Relaxed structures: Pt5ZnAl2

One point defect at a time was put into Pt5ZnAl2: Zn vacancy; Al-on-Zn antisite. The perfect cell has 32 atoms. Its lattice was held, and the atoms relaxed.

Pt5ZnAl2 (Cmmm), relaxed in r2SCAN+rVV10:
{"group": "Cmmm", "cell": {"a": 7.327, "b": 7.958, "c": 3.934}, "sites": [["Al", "4j", 0, 0.2248, 0.5], ["Pt", "2a", 0, 0, 0], ["Pt", "4e", 0.25, 0.25, 0], ["Pt", "4h", 0.2202, 0.5, 0.5], ["Zn", "2b", 0, 0.5, 0]]}

A neutral Zn vacancy in Pt5ZnAl2 (Cmmm), 32-atom cell, relaxed in r2SCAN:
{"group": "Fmmm", "cell": {"a": 7.893, "b": 14.696, "c": 15.975}, "sites": [["Al", "16j", 0.25, 0.25, 0.1112], ["Al", "16n", 0.2428, 0, 0.1344], ["Pt", "8h", 0, 0.2497, 0.5], ["Pt", "8i", 0, 0, 0.2496], ["Pt", "16k", 0.25, 0.1396, 0.25], ["Pt", "16m", 0, 0.1239, 0.3753], ["Pt", "16m", 0, 0.1252, 0.1242], ["Pt", "16o", 0.2441, 0.1062, 0], ["Zn", "4b", 0, 0, 0.5], ["Zn", "8c", 0, 0.25, 0.25]]}

A neutral Zn vacancy in Pt5ZnAl2 (Cmmm), 32-atom cell, relaxed in PBEsol:
{"group": "Fmmm", "cell": {"a": 7.853, "b": 14.674, "c": 15.902}, "sites": [["Al", "16j", 0.25, 0.25, 0.112], ["Al", "16n", 0.2426, 0, 0.1337], ["Pt", "8h", 0, 0.2496, 0.5], ["Pt", "8i", 0, 0, 0.2497], ["Pt", "16k", 0.25, 0.1387, 0.25], ["Pt", "16m", 0, 0.1238, 0.3753], ["Pt", "16m", 0, 0.1252, 0.1242], ["Pt", "16o", 0.2444, 0.1073, 0], ["Zn", "4b", 0, 0, 0.5], ["Zn", "8c", 0, 0.25, 0.25]]}

A neutral Zn vacancy in Pt5ZnAl2 (Cmmm), 32-atom cell, relaxed in r2SCAN+rVV10:
{"group": "Fmmm", "cell": {"a": 7.867, "b": 14.655, "c": 15.917}, "sites": [["Al", "16j", 0.25, 0.25, 0.1114], ["Al", "16n", 0.2429, 0, 0.1342], ["Pt", "8h", 0, 0.2496, 0.5], ["Pt", "8i", 0, 0, 0.2497], ["Pt", "16k", 0.25, 0.1396, 0.25], ["Pt", "16m", 0, 0.1239, 0.3753], ["Pt", "16m", 0, 0.1251, 0.1242], ["Pt", "16o", 0.2439, 0.1062, 0], ["Zn", "4b", 0, 0, 0.5], ["Zn", "8c", 0, 0.25, 0.25]]}

A neutral Al-on-Zn antisite in Pt5ZnAl2 (Cmmm), 32-atom cell, relaxed in r2SCAN:
{"group": "Fmmm", "cell": {"a": 7.893, "b": 14.696, "c": 15.975}, "sites": [["Al", "4a", 0, 0, 0], ["Al", "16j", 0.25, 0.25, 0.1118], ["Al", "16n", 0.2476, 0, 0.3608], ["Pt", "8h", 0, 0.2487, 0], ["Pt", "8i", 0, 0, 0.2515], ["Pt", "16k", 0.25, 0.1404, 0.25], ["Pt", "16m", 0, 0.1221, 0.1245], ["Pt", "16m", 0, 0.1264, 0.3754], ["Pt", "16o", 0.249, 0.1078, 0], ["Zn", "4b", 0, 0, 0.5], ["Zn", "8c", 0, 0.25, 0.25]]}

A neutral Al-on-Zn antisite in Pt5ZnAl2 (Cmmm), 32-atom cell, relaxed in PBEsol:
{"group": "Fmmm", "cell": {"a": 7.853, "b": 14.674, "c": 15.902}, "sites": [["Al", "4a", 0, 0, 0], ["Al", "16j", 0.25, 0.25, 0.1125], ["Al", "16n", 0.2471, 0, 0.3615], ["Pt", "8h", 0, 0.2489, 0], ["Pt", "8i", 0, 0, 0.2512], ["Pt", "16k", 0.25, 0.1395, 0.25], ["Pt", "16m", 0, 0.1224, 0.1245], ["Pt", "16m", 0, 0.1262, 0.3753], ["Pt", "16o", 0.2492, 0.1088, 0], ["Zn", "4b", 0, 0, 0.5], ["Zn", "8c", 0, 0.25, 0.25]]}

A neutral Al-on-Zn antisite in Pt5ZnAl2 (Cmmm), 32-atom cell, relaxed in r2SCAN+rVV10:
{"group": "Fmmm", "cell": {"a": 7.867, "b": 14.655, "c": 15.917}, "sites": [["Al", "4a", 0, 0, 0], ["Al", "16j", 0.25, 0.25, 0.1121], ["Al", "16n", 0.2475, 0, 0.3611], ["Pt", "8h", 0, 0.2488, 0], ["Pt", "8i", 0, 0, 0.2514], ["Pt", "16k", 0.25, 0.1403, 0.25], ["Pt", "16m", 0, 0.1223, 0.1245], ["Pt", "16m", 0, 0.1263, 0.3754], ["Pt", "16o", 0.2491, 0.108, 0], ["Zn", "4b", 0, 0, 0.5], ["Zn", "8c", 0, 0.25, 0.25]]}
